Relaxed structures: F-43m YNiSb(110) on P-4m2 AlInP2(112) [zincblende (110)]

3 cells of YNiSb(110) on 2 of AlInP2(112), with [1-1-2] along [11-1]; the film is strained by +3.8% and +3.5% in the plane and −2.1% along its normal. The learned potential PET-MAD placed the film on the substrate, for up to three pairs of terminations. DFT then relaxed up to 6 Å on each side of the interface, with the rest of the substrate held and the rest of the film rigid, and the same atoms of each slab alone.

The interface (18 Al, 18 In, 30 Ni, 36 P, 30 Sb and 30 Y atoms), relaxed in r2SCAN+rVV10:
162
Lattice="0 8.0216 0 -11.3126 0 0 0 0 51.2" pbc="T T F"
P -7.132 5.844 6.522
P -1.476 5.844 6.522
P -7.332 2.04 6.685
P -1.676 2.04 6.685
Al -6.079 3.911 7.248
Al -0.423 3.911 7.248
In -6.048 7.989 7.202
In -0.392 7.989 7.202
Al -8.498 1.945 8.746
Al -2.841 1.945 8.746
P -9.918 3.85 8.724
P -4.262 3.85 8.724
In -8.487 5.938 8.698
In -2.831 5.938 8.698
P -9.89 0.022 8.916
P -4.234 0.022 8.916
P -7.088 1.855 10.699
P -1.431 1.855 10.699
In -5.681 3.963 10.841
In -0.025 3.963 10.841
Al -5.671 7.956 10.832
Al -0.015 7.956 10.832
P -7.113 6.053 10.869
P -1.456 6.053 10.869
P -9.899 7.875 12.723
P -4.242 7.875 12.723
In -8.485 1.949 12.813
In -2.828 1.949 12.813
Al -8.485 5.96 12.813
Al -2.828 5.96 12.813
P -9.899 4.045 12.903
P -4.242 4.045 12.903
P -7.07 5.881 14.729
P -1.414 5.881 14.729
Al -5.656 3.966 14.818
Al 0 3.966 14.818
In -5.656 7.977 14.818
In 0 7.977 14.818
P -7.07 2.051 14.908
P -1.414 2.051 14.908
P -9.899 3.887 16.734
P -4.242 3.887 16.734
Al -8.485 1.972 16.824
Al -2.828 1.972 16.824
In -8.485 5.983 16.824
In -2.828 5.983 16.824
P -9.899 0.057 16.914
P -4.242 0.057 16.914
Al -0.084 0.028 18.765
P -7.028 1.883 18.759
P -1.527 1.915 18.787
In -11.3 3.909 18.827
Al -5.659 7.958 18.811
In -5.62 3.988 18.86
P -1.357 6.041 18.921
P -7.081 6.054 18.911
P -9.916 0.008 20.559
P -4.124 7.797 20.647
Al -8.661 6.054 20.704
In -2.978 2.002 20.912
P -9.892 4.003 20.918
Al -2.643 5.944 20.919
In -8.32 1.995 20.951
P -4.275 4.21 21.049
In -5.582 7.657 22.625
Al -6.039 4.429 22.71
Al -11.292 3.816 22.841
P -7.672 6.163 22.767
In -10.874 0.029 22.853
P -6.563 2.066 22.914
P -1.482 1.947 22.967
P -1.442 5.758 23.002
Y -3.331 3.415 24.705
Y -7.672 0.456 24.828
Ni -6.168 3.307 24.794
Sb -9.5 3.228 25.029
Y -11.029 5.999 25.128
Sb -5.149 6.006 25.053
Ni -2.485 6.099 25.051
Ni -10.315 0.644 25.258
Sb -1.622 0.588 25.296
Sb -5.487 2.036 27
Y -7.401 4.663 27.029
Ni -2.7 2.07 27.104
Ni -6.448 7.309 27.109
Sb -1.75 4.728 27.183
Y -11.193 2.112 27.348
Ni -10.16 4.658 27.266
Sb -9.248 7.357 27.26
Y -3.656 7.431 27.271
Y -7.351 0.712 29.314
Ni -6.438 3.358 29.292
Y -3.653 3.383 29.328
Sb -5.536 6.015 29.329
Ni -10.16 0.648 29.416
Sb -1.747 0.693 29.385
Sb -9.215 3.373 29.379
Y -11.172 6.043 29.379
Ni -2.677 5.997 29.377
Y -11.167 2.039 31.529
Sb -5.495 2.023 31.529
Ni -2.66 2.002 31.531
Ni -10.202 4.676 31.531
Y -7.396 4.713 31.529
Sb -1.724 4.697 31.529
Ni -6.431 7.349 31.531
Sb -9.266 7.371 31.529
Y -3.625 7.387 31.529
Ni -10.202 0.665 33.715
Y -7.396 0.702 33.714
Sb -1.724 0.686 33.713
Ni -6.431 3.338 33.715
Sb -9.266 3.36 33.713
Y -3.625 3.376 33.714
Y -11.167 6.05 33.714
Sb -5.495 6.034 33.713
Ni -2.66 6.012 33.715
Y -11.167 2.039 35.898
Sb -5.495 2.023 35.898
Ni -2.66 2.002 35.899
Ni -10.202 4.676 35.899
Y -7.396 4.713 35.898
Sb -1.724 4.697 35.898
Ni -6.431 7.349 35.899
Sb -9.266 7.371 35.898
Y -3.625 7.387 35.898
Ni -10.202 0.665 38.083
Y -7.396 0.702 38.082
Sb -1.724 0.686 38.082
Ni -6.431 3.338 38.083
Sb -9.266 3.36 38.082
Y -3.625 3.376 38.082
Y -11.167 6.05 38.082
Sb -5.495 6.034 38.082
Ni -2.66 6.012 38.083
Y -11.167 2.039 40.266
Sb -5.495 2.023 40.266
Ni -2.66 2.002 40.267
Ni -10.202 4.676 40.267
Y -7.396 4.713 40.266
Sb -1.724 4.697 40.266
Ni -6.431 7.349 40.267
Sb -9.266 7.371 40.266
Y -3.625 7.387 40.266
Y -7.403 0.717 42.448
Y -3.632 3.391 42.448
Y -11.174 6.065 42.448
Ni -10.217 0.689 42.463
Sb -1.722 0.678 42.469
Sb -9.264 3.352 42.469
Ni -6.446 3.363 42.463
Sb -5.493 6.026 42.469
Ni -2.675 6.037 42.463
Ni -2.699 2.066 44.44
Ni -10.241 4.74 44.44
Ni -6.47 7.414 44.44
Y -11.159 2.03 44.608
Y -7.388 4.704 44.608
Y -3.617 7.377 44.608
Sb -5.453 1.962 44.691
Sb -1.682 4.636 44.691
Sb -9.224 7.31 44.691

The strained slab of F-43m YNiSb(110) alone (30 Ni, 30 Sb and 30 Y atoms), relaxed in r2SCAN+rVV10:
90
Lattice="0 8.0216 0 -11.3126 0 0 0 0 33.6" pbc="T T F"
Sb -1.676 0.621 6.949
Sb -9.217 3.295 6.949
Sb -5.447 5.969 6.949
Y -7.378 0.69 7.031
Y -3.608 3.364 7.031
Y -11.149 6.037 7.031
Ni -10.207 0.686 7.216
Ni -6.436 3.36 7.216
Ni -2.665 6.034 7.216
Sb -5.476 2.003 9.15
Y -11.169 2.052 9.162
Ni -2.696 2.059 9.161
Ni -10.238 4.733 9.161
Y -7.398 4.726 9.162
Sb -1.705 4.677 9.15
Sb -9.247 7.351 9.15
Ni -6.467 7.407 9.16
Y -3.627 7.4 9.162
Ni -10.183 0.646 11.35
Y -7.393 0.709 11.34
Sb -1.722 0.687 11.343
Ni -6.413 3.32 11.35
Sb -9.263 3.361 11.343
Y -3.622 3.383 11.34
Sb -5.492 6.035 11.343
Ni -2.642 5.994 11.35
Y -11.164 6.056 11.34
Y -11.156 2.031 13.513
Sb -5.485 2.015 13.513
Ni -2.65 1.993 13.514
Ni -10.192 4.667 13.514
Y -7.385 4.705 13.513
Sb -1.714 4.689 13.513
Ni -6.421 7.341 13.514
Sb -9.255 7.363 13.513
Y -3.614 7.378 13.513
Ni -10.192 0.656 15.699
Y -7.385 0.694 15.697
Sb -1.714 0.678 15.697
Ni -6.421 3.33 15.699
Sb -9.255 3.352 15.697
Y -3.614 3.368 15.697
Y -11.156 6.042 15.697
Sb -5.485 6.026 15.697
Ni -2.65 6.004 15.699
Y -11.156 2.031 17.882
Sb -5.485 2.015 17.881
Ni -2.65 1.993 17.883
Ni -10.192 4.667 17.883
Y -7.385 4.705 17.882
Sb -1.714 4.689 17.881
Ni -6.421 7.341 17.883
Sb -9.255 7.363 17.881
Y -3.614 7.378 17.882
Ni -10.192 0.656 20.067
Y -7.385 0.694 20.066
Sb -1.714 0.678 20.066
Ni -6.421 3.33 20.067
Sb -9.255 3.352 20.066
Y -3.614 3.368 20.066
Y -11.156 6.042 20.066
Sb -5.485 6.026 20.066
Ni -2.65 6.004 20.067
Y -11.156 2.031 22.25
Sb -5.485 2.015 22.25
Y -7.385 4.705 22.25
Sb -1.714 4.689 22.25
Sb -9.255 7.363 22.25
Y -3.614 7.378 22.25
Ni -2.65 1.993 22.251
Ni -10.192 4.667 22.251
Ni -6.421 7.341 22.251
Ni -10.207 0.681 24.446
Y -7.393 0.708 24.432
Ni -6.436 3.355 24.446
Y -3.622 3.382 24.432
Ni -2.665 6.029 24.446
Y -11.163 6.056 24.432
Sb -1.711 0.67 24.452
Sb -9.253 3.344 24.452
Sb -5.482 6.018 24.452
Ni -2.688 2.058 26.424
Ni -10.23 4.731 26.424
Ni -6.459 7.405 26.424
Y -11.148 2.021 26.592
Y -7.377 4.695 26.592
Y -3.606 7.369 26.592
Sb -5.443 1.954 26.675
Sb -1.672 4.628 26.675
Sb -9.214 7.302 26.675
